Relaxed surfaces of MgPt4Ag (Cmmm)

Miller indices refer to the conventional cell with roughly a = 4.0 Å, b = 11.9 Å, c = 4.0 Å. A slab's termination, or an adsorbate's site, needn't be the most stable one. Unless it was free, the lattice is the bulk crystal's, which may come from another functional.

A (131) slab with H added as an adsorbate (Ag4HMg4Pt16), relaxed in r2SCAN with the first 12 atoms held:
25
Lattice="5.5465 0 0 -1.3844 7.364 0 0 0 21.2861" pbc="T T F"
Ag -0.01 1.499 5.795
Mg 2.771 1.549 5.911
Pt 4.157 3.992 6.041
Pt -0.015 6.374 5.971
Pt 2.79 6.357 5.968
Pt 1.389 4.017 6.071
Pt 1.375 2.404 8.21
Pt 4.165 2.444 8.249
Ag 1.391 7.329 8.211
Mg 4.16 7.343 8.167
Pt 0.003 4.88 8.341
Pt 2.779 4.896 8.335
Pt 1.386 0.925 10.444
Pt 4.159 0.912 10.453
Pt 2.768 3.372 10.541
Pt 0.011 3.401 10.574
Mg 1.389 5.833 10.639
Ag 4.156 5.844 10.583
Pt 0.004 1.758 12.707
Pt 2.783 1.8 12.718
Mg 4.159 4.222 12.875
Pt -0.019 6.735 12.882
Pt 2.789 6.767 12.887
Ag 1.388 4.228 13.005
H 1.387 6.339 13.841

A (131) slab with H added as an adsorbate (Ag4HMg4Pt16), relaxed in r2SCAN with the first 12 atoms held:
25
Lattice="5.5465 0 0 -1.3844 7.364 0 0 0 21.2861" pbc="T T F"
Ag -0.01 1.499 5.795
Mg 2.771 1.549 5.911
Pt 4.157 3.992 6.041
Pt -0.015 6.374 5.971
Pt 2.79 6.357 5.968
Pt 1.389 4.017 6.071
Pt 1.375 2.404 8.21
Pt 4.165 2.444 8.249
Ag 1.391 7.329 8.211
Mg 4.16 7.343 8.167
Pt 0.003 4.88 8.341
Pt 2.779 4.896 8.335
Pt 1.373 0.91 10.435
Pt 4.141 0.91 10.481
Pt 2.764 3.363 10.541
Pt 0.002 3.398 10.579
Mg 1.384 5.821 10.628
Ag 4.142 5.841 10.577
Pt -0.014 1.756 12.71
Pt 2.764 1.786 12.727
Pt 0.007 6.773 12.81
Mg 4.126 4.23 12.861
Pt 2.756 6.749 12.914
Ag 1.337 4.238 13.018
H 2.576 5.618 14.046

A (131) slab with H added as an adsorbate (Ag4HMg4Pt16), relaxed in r2SCAN with the first 12 atoms held:
25
Lattice="5.5465 0 0 -1.3844 7.364 0 0 0 21.2861" pbc="T T F"
Ag -0.01 1.499 5.795
Mg 2.771 1.549 5.911
Pt 4.157 3.992 6.041
Pt -0.015 6.374 5.971
Pt 2.79 6.357 5.968
Pt 1.389 4.017 6.071
Pt 1.375 2.404 8.21
Pt 4.165 2.444 8.249
Ag 1.391 7.329 8.211
Mg 4.16 7.343 8.167
Pt 0.003 4.88 8.341
Pt 2.779 4.896 8.335
Pt 4.171 0.897 10.44
Pt 1.405 0.934 10.475
Pt 2.776 3.37 10.544
Pt 0.022 3.392 10.571
Mg 1.397 5.82 10.628
Ag 4.179 5.844 10.573
Pt 0.008 1.747 12.705
Pt 2.804 1.786 12.742
Pt 2.773 6.791 12.812
Mg 4.196 4.227 12.857
Pt 0.03 6.729 12.908
Ag 1.448 4.229 13.015
H 0.239 5.608 14.044

A (131) slab with CH3 added as an adsorbate (Ag4CH3Mg4Pt16), relaxed in r2SCAN with the first 12 atoms held:
28
Lattice="5.5465 0 0 -1.3844 7.364 0 0 0 21.2861" pbc="T T F"
Ag -0.01 1.499 5.795
Mg 2.771 1.549 5.911
Pt 4.157 3.992 6.041
Pt -0.015 6.374 5.971
Pt 2.79 6.357 5.968
Pt 1.389 4.017 6.071
Pt 1.375 2.404 8.21
Pt 4.165 2.444 8.249
Ag 1.391 7.329 8.211
Mg 4.16 7.343 8.167
Pt 0.003 4.88 8.341
Pt 2.779 4.896 8.335
Pt 4.175 0.936 10.469
Pt 1.369 0.953 10.468
Pt 2.773 3.367 10.53
Pt 0.011 3.402 10.585
Mg 1.394 5.834 10.61
Ag 4.162 5.853 10.562
Pt 2.783 1.8 12.732
Mg 4.166 4.26 12.833
Pt 0.03 6.753 12.804
Pt 2.763 6.781 12.811
Pt 0.009 1.765 12.873
Ag 1.419 4.297 12.958
C -0.021 1.982 14.933
H 0.845 1.444 15.318
H 4.604 1.538 15.307
H 0.04 3.024 15.255
